Relaxed structures from a DFT study of these cases:
- Mo(CO)6 adsorbed on a full inhibitor layer of ethanethiol (bound by EtSH + OH* → C2H5S* + H2O; 4.5 per nm²) on amorphous Al2O3 with 7.2 OH per nm²
- the reaction [C2H5S]* + Mo(CO)6 → [C2H5S]Mo(CO)5* + CO at a full inhibitor layer of ethanethiol (bound by EtSH + OH* → C2H5S* + H2O; 4.5 per nm²) on amorphous Al2O3 with 7.2 OH per nm²
- the reaction Mo(CO)6 → Mo(CO)5* + CO at a full inhibitor layer of ethanethiol (bound by EtSH + OH* → C2H5S* + H2O; 4.5 per nm²) on amorphous Al2O3 with 7.2 OH per nm²
- Mo(CO)6 adsorbed on a full inhibitor layer of ethanethiol (bound by EtSH + OH* → C2H5S* + H2O; 4.5 per nm²), less one molecule per cell, on amorphous Al2O3 with 7.2 OH per nm²
- the reaction Mo(CO)6 → Mo(CO)5* + CO at a full inhibitor layer of ethanethiol (bound by EtSH + OH* → C2H5S* + H2O; 4.5 per nm²), less one molecule per cell, on amorphous Al2O3 with 7.2 OH per nm²
- the reaction [C2H5S]* + Mo(CO)6 → [C2H5S]Mo(CO)5* + CO at a full inhibitor layer of ethanethiol (bound by EtSH + OH* → C2H5S* + H2O; 4.5 per nm²), less one molecule per cell, on amorphous Al2O3 with 7.2 OH per nm²

They can include metastable forms and reference structures, such as a clean host or a free molecule. Learned potentials proposed many of the starting structures, and made any amorphous part.

A slab (Al36C16H34MoO62S5), relaxed in r2SCAN+rVV10 with the first 52 atoms held:
154
Lattice="10.3634 0 0 -0.0736 10.699 0 0 0 32.5" pbc="T T F"
H 0.559 4.656 6
H 9.607 0.713 6.199
H 5.632 10.403 6.731
O 0.467 5.129 6.829
O 9.748 10.666 6.761
H 9.216 6.821 7.071
O 5.081 10.394 7.52
H 5.85 3.325 7.611
H 1.074 0.032 7.696
O 8.667 6.339 7.703
O 9.895 2.857 7.856
O 7.309 9.059 7.923
O 7.394 1.112 8.008
O 5.21 2.731 8.013
O 2.407 3.369 8.13
Al 9.449 4.684 8.081
Al 1.776 5.05 8.104
O 2.843 6.349 8.106
Al 8.641 10.293 8.097
O 1.708 0.529 8.281
Al 1.059 2.227 8.485
Al 5.694 1.061 8.626
O 7.882 4.029 8.639
O 9.609 8.793 8.656
Al 8.473 2.212 8.85
Al 5.698 9.097 8.78
Al 8.071 7.672 8.858
O 3.776 9.044 9.201
Al 3.864 3.176 9.336
O 0.419 4.942 9.326
O 9.387 0.712 9.424
Al 3.141 7.388 9.432
O 4.031 1.361 9.509
O 6.329 7.542 9.528
Al 2.936 10.63 9.5
O 5.972 10.427 9.972
Al 6.879 4.149 10.114
O 0.801 2.328 10.245
O 5.134 4.168 10.174
Al 10.305 8.272 10.16
O 1.593 7.613 10.329
O 9.011 7.104 10.36
O 7.605 2.534 10.503
O 2.728 4.054 10.619
Al 0.226 0.58 10.739
O 4.096 6.629 10.674
Al 0.954 4.024 10.781
O 1.936 10.629 10.955
O 7.274 5.504 11.122
Al 5.875 6.843 11.183
O 9.971 9.604 11.252
Al 4.009 4.947 11.604
Al 8.894 5.906 11.678
Al 5.881 10.137 11.65
O 10.029 4.492 11.916
Al 8.058 1.867 12.083
Al 1.973 7.249 12.067
O 6.402 8.495 12.169
O 9.754 1.288 12.254
O 6.843 0.672 12.539
O 2.456 5.64 12.56
O 5.241 5.968 12.632
O 4.432 10.552 12.638
O 4.543 3.584 12.746
O 0.305 7.434 12.699
Al 2.58 10.398 12.687
Al 10.069 9.09 12.901
O 2.801 8.52 13.008
O 7.724 3.202 13.182
O 2.342 1.394 13.368
O 8.573 5.911 13.412
O 0.909 10.152 13.546
Al 0.435 1.15 13.754
Al 3.532 2.604 13.823
Al 6.067 3.499 13.755
Al 9.445 4.31 13.786
Al 7.012 8.555 13.912
Al 5.599 0.444 14.004
O 8.783 8.557 13.958
O 0.244 2.875 14.347
Al 2.156 5.322 14.289
Al 5.15 6.225 14.34
Al 9.695 6.913 14.431
O 5.168 2.057 14.509
O 0.432 5.468 14.525
H 1.188 3.244 14.606
O 2.578 3.716 14.744
Al 2.911 8.216 14.778
O 6.813 10.165 14.75
O 3.424 6.499 14.891
O 5.984 7.599 14.869
O 6.063 4.817 14.964
O 9.565 0.809 15.073
O 8.652 3.972 15.43
S 4.006 9.971 15.693
Al 8.136 10.658 15.826
Al 9.384 2.448 15.945
O 8.569 6.606 15.89
S 0.906 8.177 15.89
Al 7.513 5.153 16.02
H 2.987 1.367 16.157
H 1.871 0.011 16.378
O 7.814 1.588 16.518
H 8.448 7.379 16.496
C 2.883 0.364 16.576
H 1.5 5.996 16.806
H 4.494 3.533 16.874
H 7.25 1.858 17.247
H 4.883 6.015 17.202
C 1.138 6.931 17.232
H 6.205 8.294 17.36
S 8.424 9.231 17.516
S 0.421 2.768 17.643
H 0.131 6.739 17.601
H 3.149 4.291 17.734
C 4.213 4.045 17.796
H 6.128 9.983 17.828
C 5.053 5.29 18.001
H 3.04 7.68 17.963
C 6.652 9.045 18.014
C 3.197 0.383 18.057
S 6.86 4.943 18.133
H 4.215 0.731 18.231
C 2.042 7.434 18.336
H 2.503 1.068 18.55
H 3.02 10.09 18.497
H 4.343 3.347 18.625
H 1.62 8.322 18.809
H 4.788 5.793 18.933
H 9.45 1.234 18.972
O 6.438 1.457 19.071
C 9.773 2.269 19.1
H 8.887 2.908 19.138
H 2.148 6.657 19.097
C 6.551 8.651 19.474
H 7.052 7.698 19.653
H 5.499 8.542 19.756
C 6.295 1.902 20.117
H 7.005 9.406 20.119
H 1.116 1.794 20.345
C 0.227 2.427 20.37
H 0.549 3.462 20.501
O 3.824 4.713 21.129
H 10 2.138 21.243
C 4.617 3.948 21.426
O 8.321 4.776 21.598
C 7.51 3.991 21.743
Mo 6.029 2.574 22.017
C 4.546 1.173 22.226
O 3.715 0.394 22.304
C 7.427 1.203 22.64
O 8.201 0.438 22.982
C 5.773 3.179 23.972
O 5.632 3.495 25.059

A slab (Al36C16H34MoO62S5), relaxed in r2SCAN+rVV10 with the first 52 atoms held:
154
Lattice="10.3634 0 0 -0.0736 10.699 0 0 0 32.5" pbc="T T F"
H 0.559 4.656 6
H 9.607 0.713 6.199
H 5.632 10.403 6.731
O 0.467 5.129 6.829
O 9.748 10.666 6.761
H 9.216 6.821 7.071
O 5.081 10.394 7.52
H 5.85 3.325 7.611
H 1.074 0.032 7.696
O 8.667 6.339 7.703
O 9.895 2.857 7.856
O 7.309 9.059 7.923
O 7.394 1.112 8.008
O 5.21 2.731 8.013
O 2.407 3.369 8.13
Al 9.449 4.684 8.081
Al 1.776 5.05 8.104
O 2.843 6.349 8.106
Al 8.641 10.293 8.097
O 1.708 0.529 8.281
Al 1.059 2.227 8.485
Al 5.694 1.061 8.626
O 7.882 4.029 8.639
O 9.609 8.793 8.656
Al 8.473 2.212 8.85
Al 5.698 9.097 8.78
Al 8.071 7.672 8.858
O 3.776 9.044 9.201
Al 3.864 3.176 9.336
O 0.419 4.942 9.326
O 9.387 0.712 9.424
Al 3.141 7.388 9.432
O 4.031 1.361 9.509
O 6.329 7.542 9.528
Al 2.936 10.63 9.5
O 5.972 10.427 9.972
Al 6.879 4.149 10.114
O 0.801 2.328 10.245
O 5.134 4.168 10.174
Al 10.305 8.272 10.16
O 1.593 7.613 10.329
O 9.011 7.104 10.36
O 7.605 2.534 10.503
O 2.728 4.054 10.619
Al 0.226 0.58 10.739
O 4.096 6.629 10.674
Al 0.954 4.024 10.781
O 1.936 10.629 10.955
O 7.274 5.504 11.122
Al 5.875 6.843 11.183
O 9.971 9.604 11.252
Al 4.009 4.947 11.604
Al 8.895 5.908 11.681
Al 5.881 10.137 11.651
O 10.032 4.494 11.917
Al 8.06 1.865 12.081
Al 1.974 7.246 12.066
O 6.406 8.497 12.169
O 9.754 1.286 12.255
O 6.845 0.672 12.539
O 2.458 5.639 12.564
O 5.239 5.971 12.631
O 4.434 10.552 12.642
O 4.546 3.579 12.739
O 0.307 7.431 12.7
Al 2.58 10.402 12.683
Al 10.071 9.085 12.901
O 2.801 8.526 12.998
O 7.729 3.2 13.177
O 2.348 1.396 13.369
O 8.579 5.908 13.418
O 0.908 10.155 13.542
Al 6.071 3.498 13.743
Al 0.434 1.151 13.757
Al 3.539 2.608 13.827
Al 9.453 4.306 13.786
Al 7.018 8.561 13.911
Al 5.603 0.445 14.006
O 8.787 8.551 13.963
O 0.254 2.878 14.334
Al 2.162 5.325 14.296
Al 5.153 6.23 14.34
Al 9.695 6.906 14.446
O 5.175 2.059 14.511
O 0.439 5.468 14.541
H 1.189 3.242 14.604
O 2.598 3.724 14.754
Al 2.914 8.224 14.765
O 6.823 10.172 14.753
O 6.073 4.819 14.94
O 3.427 6.51 14.889
O 5.988 7.605 14.865
O 9.57 0.815 15.09
O 8.663 3.962 15.427
S 4.022 9.959 15.706
Al 8.137 10.662 15.837
H 2.563 1.143 15.884
O 8.572 6.584 15.913
S 0.907 8.21 15.867
Al 9.393 2.449 15.968
Al 7.51 5.131 16.016
H 8.448 7.365 16.507
C 2.915 0.376 16.574
O 7.837 1.583 16.562
H 1.707 6.166 16.933
H 1.978 10.478 16.867
H 4.609 4.333 17.003
H 7.281 1.892 17.284
C 1.211 7.071 17.285
H 6.203 8.29 17.251
H 4.5 1.557 17.45
S 8.42 9.207 17.507
S 0.447 2.826 17.635
H 4.705 6.009 17.555
H 0.22 6.784 17.635
C 3.61 1.006 17.764
C 4.924 4.973 17.829
H 6.128 9.921 17.897
H 3 8.066 18.018
C 6.65 8.967 17.981
S 6.745 4.794 18.073
H 2.925 1.711 18.239
C 2.01 7.764 18.373
H 3.911 0.244 18.487
H 9.577 0.969 18.622
H 1.488 8.653 18.733
H 3.113 4.62 18.949
C 10.219 1.76 19.015
C 4.196 4.591 19.102
O 6.544 1.315 19.241
H 2.149 7.085 19.218
H 0.744 1.274 19.427
H 4.463 3.574 19.393
C 6.557 8.415 19.389
H 7.091 7.466 19.47
H 5.51 8.228 19.644
H 8.615 3.05 19.683
H 4.457 5.257 19.927
C 9.507 2.566 20.086
H 6.975 9.112 20.119
C 6.004 1.274 20.248
H 10.158 3.346 20.482
H 9.209 1.915 20.915
O 2.444 2.64 21.151
O 3.602 9.145 21.318
C 3.418 2.137 21.469
C 4.143 10.109 21.605
Mo 5.13 1.183 22.091
C 5.992 3.008 22.507
O 6.46 4.026 22.717
C 6.802 0.19 22.756
O 7.654 10.332 23.12
C 4.357 1.087 23.997
O 3.943 1.029 25.058

A slab (Al36C16H34MoO62S5), relaxed in r2SCAN+rVV10 with the first 52 atoms held:
154
Lattice="10.3634 0 0 -0.0736 10.699 0 0 0 32.5" pbc="T T F"
H 0.559 4.656 6
H 9.607 0.713 6.199
H 5.632 10.403 6.731
O 0.467 5.129 6.829
O 9.748 10.666 6.761
H 9.216 6.821 7.071
O 5.081 10.394 7.52
H 5.85 3.325 7.611
H 1.074 0.032 7.696
O 8.667 6.339 7.703
O 9.895 2.857 7.856
O 7.309 9.059 7.923
O 7.394 1.112 8.008
O 5.21 2.731 8.013
O 2.407 3.369 8.13
Al 9.449 4.684 8.081
Al 1.776 5.05 8.104
O 2.843 6.349 8.106
Al 8.641 10.293 8.097
O 1.708 0.529 8.281
Al 1.059 2.227 8.485
Al 5.694 1.061 8.626
O 7.882 4.029 8.639
O 9.609 8.793 8.656
Al 8.473 2.212 8.85
Al 5.698 9.097 8.78
Al 8.071 7.672 8.858
O 3.776 9.044 9.201
Al 3.864 3.176 9.336
O 0.419 4.942 9.326
O 9.387 0.712 9.424
Al 3.141 7.388 9.432
O 4.031 1.361 9.509
O 6.329 7.542 9.528
Al 2.936 10.63 9.5
O 5.972 10.427 9.972
Al 6.879 4.149 10.114
O 0.801 2.328 10.245
O 5.134 4.168 10.174
Al 10.305 8.272 10.16
O 1.593 7.613 10.329
O 9.011 7.104 10.36
O 7.605 2.534 10.503
O 2.728 4.054 10.619
Al 0.226 0.58 10.739
O 4.096 6.629 10.674
Al 0.954 4.024 10.781
O 1.936 10.629 10.955
O 7.274 5.504 11.122
Al 5.875 6.843 11.183
O 9.971 9.604 11.252
Al 4.009 4.947 11.604
Al 8.895 5.905 11.682
Al 5.884 10.139 11.651
O 10.032 4.497 11.92
Al 8.063 1.871 12.085
Al 1.977 7.248 12.065
O 6.401 8.491 12.163
O 9.754 1.286 12.25
O 6.838 0.686 12.533
O 2.458 5.64 12.562
O 5.239 5.97 12.631
O 4.432 10.55 12.635
O 4.549 3.582 12.743
O 0.31 7.433 12.703
Al 2.581 10.402 12.683
Al 10.073 9.089 12.899
O 2.805 8.524 12.999
O 7.743 3.196 13.209
O 2.342 1.397 13.37
O 8.578 5.91 13.423
O 0.911 10.156 13.538
Al 0.438 1.154 13.749
Al 3.532 2.61 13.825
Al 6.07 3.482 13.758
Al 9.446 4.312 13.805
Al 7.016 8.532 13.899
Al 5.598 0.44 14.002
O 8.788 8.554 13.955
O 0.228 2.88 14.326
Al 2.161 5.322 14.292
Al 5.151 6.213 14.339
Al 9.708 6.918 14.436
O 5.162 2.05 14.505
O 0.441 5.473 14.545
H 1.15 3.243 14.622
O 6.809 10.137 14.714
O 2.59 3.723 14.75
Al 2.919 8.227 14.766
O 3.426 6.51 14.888
O 6.023 7.559 14.874
O 6.067 4.803 14.955
O 9.566 0.801 15.068
O 8.671 3.996 15.489
S 4.03 9.965 15.693
Al 8.125 10.636 15.791
Al 9.322 2.417 15.943
O 8.612 6.614 15.911
S 0.909 8.238 15.854
Al 7.5 5.197 16.013
H 2.907 1.315 16.15
O 7.691 1.575 16.391
H 8.449 7.403 16.488
C 2.953 0.345 16.648
H 1.886 10.595 16.614
H 4.787 3.288 16.9
H 1.536 6.144 16.925
H 4.659 5.842 17.063
H 7.248 1.767 17.223
C 1.181 7.112 17.283
H 6.171 8.396 17.454
S 8.428 9.254 17.504
H 3.255 3.849 17.565
S 0.289 2.434 17.716
C 4.334 3.811 17.744
H 0.186 6.968 17.704
H 10.073 4.782 17.804
C 4.924 5.197 17.901
H 3.113 7.901 17.886
H 6.181 10.102 17.887
C 3.461 0.502 18.067
H 4.455 0.952 18.076
S 6.753 5.177 18.107
C 6.671 9.145 18.07
C 2.119 7.723 18.304
H 2.78 1.154 18.617
H 4.509 3.221 18.645
C 10.152 3.992 18.553
H 3.446 10.239 18.576
H 1.722 8.67 18.671
H 4.542 5.683 18.801
H 9.16 3.853 18.988
O 6.964 1.681 19.192
H 1.793 4.491 19.202
H 2.229 7.044 19.153
C 6.617 8.787 19.542
C 0.797 4.357 19.627
H 7.089 7.82 19.719
H 5.575 8.722 19.87
H 0.506 5.284 20.126
C 6.981 2.257 20.182
H 7.123 9.539 20.15
H 0.865 3.569 20.381
O 4.176 4.557 21.238
O 8.467 5.807 21.156
C 7.92 4.844 21.421
C 5.153 4.041 21.528
Mo 6.929 3.135 22.023
C 8.746 2.272 22.456
C 5.935 1.469 22.687
O 9.763 1.804 22.675
O 5.381 0.54 23.054
C 6.817 3.906 23.929
O 6.745 4.313 24.992

A slab (Al36C10H34O56S5), relaxed in r2SCAN+rVV10 with the first 52 atoms held:
141
Lattice="10.3634 0 0 -0.0736 10.699 0 0 0 27.5" pbc="T T F"
H 0.559 4.656 6
H 9.607 0.713 6.199
H 5.632 10.403 6.731
O 0.467 5.129 6.829
O 9.748 10.666 6.761
H 9.216 6.821 7.071
O 5.081 10.394 7.52
H 5.85 3.325 7.611
H 1.074 0.032 7.696
O 8.667 6.339 7.703
O 9.895 2.857 7.856
O 7.309 9.059 7.923
O 7.394 1.112 8.008
O 5.21 2.731 8.013
O 2.407 3.369 8.13
Al 9.449 4.684 8.081
Al 1.776 5.05 8.104
O 2.843 6.349 8.106
Al 8.641 10.293 8.097
O 1.708 0.529 8.281
Al 1.059 2.227 8.485
Al 5.694 1.061 8.626
O 7.882 4.029 8.639
O 9.609 8.793 8.656
Al 8.473 2.212 8.85
Al 5.698 9.097 8.78
Al 8.071 7.672 8.858
O 3.776 9.044 9.201
Al 3.864 3.176 9.336
O 0.419 4.942 9.326
O 9.387 0.712 9.424
Al 3.141 7.388 9.432
O 4.031 1.361 9.509
O 6.329 7.542 9.528
Al 2.936 10.63 9.5
O 5.972 10.427 9.972
Al 6.879 4.149 10.114
O 0.801 2.328 10.245
O 5.134 4.168 10.174
Al 10.305 8.272 10.16
O 1.593 7.613 10.329
O 9.011 7.104 10.36
O 7.605 2.534 10.503
O 2.728 4.054 10.619
Al 0.226 0.58 10.739
O 4.096 6.629 10.674
Al 0.954 4.024 10.781
O 1.936 10.629 10.955
O 7.274 5.504 11.122
Al 5.875 6.843 11.183
O 9.971 9.604 11.252
Al 4.009 4.947 11.604
Al 5.881 10.136 11.65
Al 8.895 5.909 11.68
O 10.03 4.494 11.914
Al 8.058 1.867 12.082
Al 1.97 7.247 12.067
O 6.404 8.497 12.17
O 9.751 1.283 12.255
O 6.843 0.673 12.536
O 2.457 5.641 12.562
O 5.242 5.969 12.636
O 4.433 10.551 12.639
O 4.547 3.582 12.741
O 0.302 7.43 12.697
Al 2.58 10.396 12.686
Al 10.066 9.084 12.901
O 2.799 8.52 13.005
O 7.725 3.202 13.18
O 2.349 1.388 13.374
O 8.575 5.905 13.413
O 0.907 10.149 13.543
Al 6.069 3.508 13.75
Al 0.439 1.147 13.754
Al 3.537 2.605 13.821
Al 9.451 4.305 13.778
Al 7.009 8.564 13.916
Al 5.603 0.451 13.998
O 8.779 8.55 13.958
O 0.253 2.876 14.319
Al 2.157 5.324 14.293
Al 5.152 6.232 14.346
Al 9.685 6.906 14.441
O 5.175 2.063 14.51
O 0.434 5.469 14.538
H 1.192 3.239 14.588
O 2.587 3.719 14.738
Al 2.913 8.218 14.773
O 6.818 10.179 14.753
O 3.423 6.502 14.898
O 5.968 7.619 14.87
O 6.071 4.824 14.963
O 9.58 0.81 15.093
O 8.674 3.96 15.422
S 4.014 9.967 15.696
Al 8.132 10.677 15.832
O 8.547 6.591 15.902
S 0.894 8.2 15.866
Al 9.412 2.448 15.953
Al 7.524 5.115 16.03
H 2.837 1.309 16.068
H 8.412 7.372 16.496
C 2.918 0.364 16.605
O 7.843 1.599 16.559
H 1.861 10.59 16.6
H 4.275 3.73 16.929
H 1.455 6.056 16.877
H 7.198 2.027 17.133
H 5.073 6.102 17.34
C 1.142 7.025 17.264
H 6.092 8.72 17.386
S 8.453 9.23 17.494
S 0.462 2.83 17.614
H 0.147 6.894 17.69
C 4.139 4.227 17.891
H 3.122 4.629 17.915
H 3.111 7.719 17.868
C 3.433 0.602 18.01
H 4.426 1.055 17.987
S 6.9 4.684 18.114
C 5.166 5.319 18.099
C 6.724 9.193 18.14
C 2.112 7.574 18.289
H 6.377 10.221 18.271
H 2.761 1.292 18.522
H 3.421 10.369 18.573
H 0.399 0.681 18.734
H 4.218 3.476 18.679
H 1.762 8.53 18.681
H 9.232 1.527 18.909
C 10.314 1.657 18.937
H 5.028 5.805 19.066
H 2.197 6.872 19.122
H 7.043 7.418 19.33
C 6.683 8.441 19.457
H 5.656 8.401 19.83
H 7.303 8.932 20.209
C 0.39 2.188 20.289
H 1.468 2.36 20.312
H 10.26 3.136 20.508
H 0.142 1.475 21.078

A slab (Al36C10H34O56S5), relaxed in r2SCAN+rVV10 with the first 52 atoms held:
141
Lattice="10.3634 0 0 -0.0736 10.699 0 0 0 27.5" pbc="T T F"
H 0.559 4.656 6
H 9.607 0.713 6.199
H 5.632 10.403 6.731
O 0.467 5.129 6.829
O 9.748 10.666 6.761
H 9.216 6.821 7.071
O 5.081 10.394 7.52
H 5.85 3.325 7.611
H 1.074 0.032 7.696
O 8.667 6.339 7.703
O 9.895 2.857 7.856
O 7.309 9.059 7.923
O 7.394 1.112 8.008
O 5.21 2.731 8.013
O 2.407 3.369 8.13
Al 9.449 4.684 8.081
Al 1.776 5.05 8.104
O 2.843 6.349 8.106
Al 8.641 10.293 8.097
O 1.708 0.529 8.281
Al 1.059 2.227 8.485
Al 5.694 1.061 8.626
O 7.882 4.029 8.639
O 9.609 8.793 8.656
Al 8.473 2.212 8.85
Al 5.698 9.097 8.78
Al 8.071 7.672 8.858
O 3.776 9.044 9.201
Al 3.864 3.176 9.336
O 0.419 4.942 9.326
O 9.387 0.712 9.424
Al 3.141 7.388 9.432
O 4.031 1.361 9.509
O 6.329 7.542 9.528
Al 2.936 10.63 9.5
O 5.972 10.427 9.972
Al 6.879 4.149 10.114
O 0.801 2.328 10.245
O 5.134 4.168 10.174
Al 10.305 8.272 10.16
O 1.593 7.613 10.329
O 9.011 7.104 10.36
O 7.605 2.534 10.503
O 2.728 4.054 10.619
Al 0.226 0.58 10.739
O 4.096 6.629 10.674
Al 0.954 4.024 10.781
O 1.936 10.629 10.955
O 7.274 5.504 11.122
Al 5.875 6.843 11.183
O 9.971 9.604 11.252
Al 4.009 4.947 11.604
Al 8.895 5.912 11.682
Al 5.882 10.136 11.65
O 10.031 4.495 11.917
Al 8.06 1.865 12.08
Al 1.971 7.244 12.066
O 6.407 8.498 12.173
O 9.755 1.288 12.254
O 6.846 0.671 12.538
O 2.457 5.637 12.564
O 5.239 5.969 12.632
O 4.434 10.552 12.641
O 4.542 3.577 12.738
O 0.302 7.427 12.693
Al 2.58 10.397 12.684
Al 10.068 9.08 12.902
O 2.8 8.521 13
O 7.726 3.202 13.173
O 2.349 1.39 13.374
O 8.575 5.907 13.418
O 0.907 10.15 13.54
Al 6.068 3.502 13.737
Al 0.437 1.146 13.754
Al 3.538 2.605 13.827
Al 9.451 4.307 13.778
Al 7.016 8.566 13.92
Al 5.607 0.448 14.002
O 8.785 8.545 13.968
O 0.258 2.876 14.333
Al 2.159 5.324 14.296
Al 5.153 6.234 14.341
O 5.177 2.06 14.511
O 0.435 5.469 14.539
Al 9.681 6.901 14.456
H 1.199 3.242 14.596
O 2.592 3.72 14.752
Al 2.913 8.218 14.767
O 6.829 10.183 14.759
O 6.067 4.818 14.942
O 3.425 6.505 14.893
O 5.978 7.614 14.866
O 9.572 0.817 15.081
O 8.666 3.961 15.416
S 4.033 9.951 15.693
Al 8.136 10.687 15.844
Al 9.419 2.455 15.947
O 8.546 6.572 15.928
S 0.902 8.202 15.868
H 2.719 1.224 15.974
Al 7.502 5.106 16.021
H 8.386 7.365 16.497
C 2.963 0.369 16.605
O 7.851 1.611 16.563
H 1.962 10.524 16.788
H 1.498 6.071 16.897
H 4.663 3.88 17.05
H 7.235 2.052 17.16
C 1.186 7.046 17.274
H 4.622 5.599 17.43
S 8.499 9.23 17.492
H 6.072 9.418 17.545
S 0.47 2.787 17.626
H 4.583 1.316 17.682
H 0.2 6.915 17.72
C 4.919 4.619 17.81
H 3.164 7.758 17.829
C 3.629 0.823 17.887
S 6.752 4.615 18.062
C 2.173 7.618 18.271
C 6.84 9.242 18.301
H 2.975 1.538 18.389
H 3.745 10.677 18.551
H 6.698 8.222 18.667
H 1.829 8.581 18.652
H 9.759 0.991 18.856
H 3.132 4.271 18.953
H 6.968 0.569 19.079
C 9.925 2.051 19.052
H 8.954 2.542 19.135
C 4.213 4.321 19.118
H 2.278 6.932 19.115
C 6.763 10.244 19.437
H 4.537 3.363 19.527
H 4.422 5.091 19.863
H 5.791 10.183 19.934
H 7.538 10.053 20.18
H 1.336 1.759 20.26
C 0.362 2.249 20.326
H 0.531 3.309 20.52
H 10.189 1.826 21.179

A slab (Al36C15H34MoO61S5), relaxed in r2SCAN+rVV10 with the first 52 atoms held:
152
Lattice="10.3634 0 0 -0.0736 10.699 0 0 0 32.5" pbc="T T F"
H 0.559 4.656 6
H 9.607 0.713 6.199
H 5.632 10.403 6.731
O 0.467 5.129 6.829
O 9.748 10.666 6.761
H 9.216 6.821 7.071
O 5.081 10.394 7.52
H 5.85 3.325 7.611
H 1.074 0.032 7.696
O 8.667 6.339 7.703
O 9.895 2.857 7.856
O 7.309 9.059 7.923
O 7.394 1.112 8.008
O 5.21 2.731 8.013
O 2.407 3.369 8.13
Al 9.449 4.684 8.081
Al 1.776 5.05 8.104
O 2.843 6.349 8.106
Al 8.641 10.293 8.097
O 1.708 0.529 8.281
Al 1.059 2.227 8.485
Al 5.694 1.061 8.626
O 7.882 4.029 8.639
O 9.609 8.793 8.656
Al 8.473 2.212 8.85
Al 5.698 9.097 8.78
Al 8.071 7.672 8.858
O 3.776 9.044 9.201
Al 3.864 3.176 9.336
O 0.419 4.942 9.326
O 9.387 0.712 9.424
Al 3.141 7.388 9.432
O 4.031 1.361 9.509
O 6.329 7.542 9.528
Al 2.936 10.63 9.5
O 5.972 10.427 9.972
Al 6.879 4.149 10.114
O 0.801 2.328 10.245
O 5.134 4.168 10.174
Al 10.305 8.272 10.16
O 1.593 7.613 10.329
O 9.011 7.104 10.36
O 7.605 2.534 10.503
O 2.728 4.054 10.619
Al 0.226 0.58 10.739
O 4.096 6.629 10.674
Al 0.954 4.024 10.781
O 1.936 10.629 10.955
O 7.274 5.504 11.122
Al 5.875 6.843 11.183
O 9.971 9.604 11.252
Al 4.009 4.947 11.604
Al 5.908 10.136 11.647
Al 8.886 5.885 11.682
O 10.023 4.505 11.92
Al 2.046 7.248 12.041
Al 8.074 1.885 12.087
O 6.424 8.479 12.149
O 9.762 1.283 12.253
O 6.846 0.704 12.514
O 2.455 5.634 12.569
O 5.247 5.96 12.64
O 4.446 10.545 12.608
O 4.536 3.575 12.734
O 0.371 7.472 12.679
Al 2.604 10.401 12.682
Al 10.089 9.139 12.893
O 2.84 8.515 12.991
O 7.739 3.228 13.201
O 2.342 1.406 13.346
O 8.602 5.952 13.466
O 0.949 10.155 13.534
Al 6.048 3.474 13.749
Al 0.462 1.161 13.751
Al 3.53 2.602 13.825
Al 9.346 4.295 13.897
Al 7.04 8.498 13.89
O 8.829 8.519 13.937
Al 5.602 0.424 13.984
Al 9.895 6.945 14.227
Al 2.174 5.304 14.305
O 0.189 2.882 14.352
Al 5.186 6.189 14.37
O 5.163 2.031 14.482
H 1.111 3.248 14.632
O 0.429 5.448 14.562
O 6.822 10.116 14.65
O 2.574 3.702 14.751
Al 2.929 8.198 14.76
O 3.443 6.487 14.889
O 6.056 7.541 14.87
O 9.613 0.742 15.037
O 6.002 4.739 14.999
O 8.577 3.909 15.555
S 3.998 9.967 15.637
Al 8.177 10.536 15.722
S 0.883 8.139 15.841
Al 9.344 2.334 15.989
H 2.864 1.306 16.086
Al 7.171 4.602 16.404
O 7.817 1.395 16.468
H 1.839 10.585 16.525
C 2.905 0.336 16.585
H 7 1.76 16.893
H 1.478 5.998 16.861
H 3.75 3.298 17.048
H 7.861 6.827 17.113
C 1.148 6.964 17.245
S 8.417 8.978 17.244
H 6.064 9.59 17.212
H 4.369 4.925 17.299
O 7.66 5.927 17.429
S 0.358 2.622 17.683
C 4.337 3.919 17.725
H 0.152 6.827 17.67
S 6.05 3.249 17.798
H 3.104 7.715 17.818
C 3.392 0.488 18.009
H 4.395 0.919 18.036
C 6.735 9.218 17.987
H 6.392 8.21 18.22
C 2.115 7.544 18.254
H 0.44 0.31 18.428
H 2.717 1.161 18.538
H 3.341 10.228 18.527
H 1.74 8.485 18.658
H 9.244 1.036 18.781
C 10.319 1.212 18.81
H 7.042 0.443 18.971
C 3.743 3.943 19.118
H 2.691 4.221 19.069
H 2.235 6.845 19.084
C 6.719 10.107 19.214
H 3.809 2.961 19.588
H 5.717 10.103 19.652
H 4.267 4.651 19.76
C 10.065 5.263 19.898
Mo 8.137 5.886 19.853
C 9.047 7.695 19.974
H 7.415 9.763 19.976
C 6.243 6.631 20.133
C 0.402 1.516 20.227
O 0.795 5.016 20.151
H 1.468 1.747 20.276
C 7.633 3.935 20.267
O 9.704 8.591 20.281
O 5.216 7.075 20.388
H 10.223 2.367 20.635
O 7.517 2.888 20.719
H 0.209 0.649 20.862
C 8.323 5.971 21.783
O 8.433 6.028 22.929
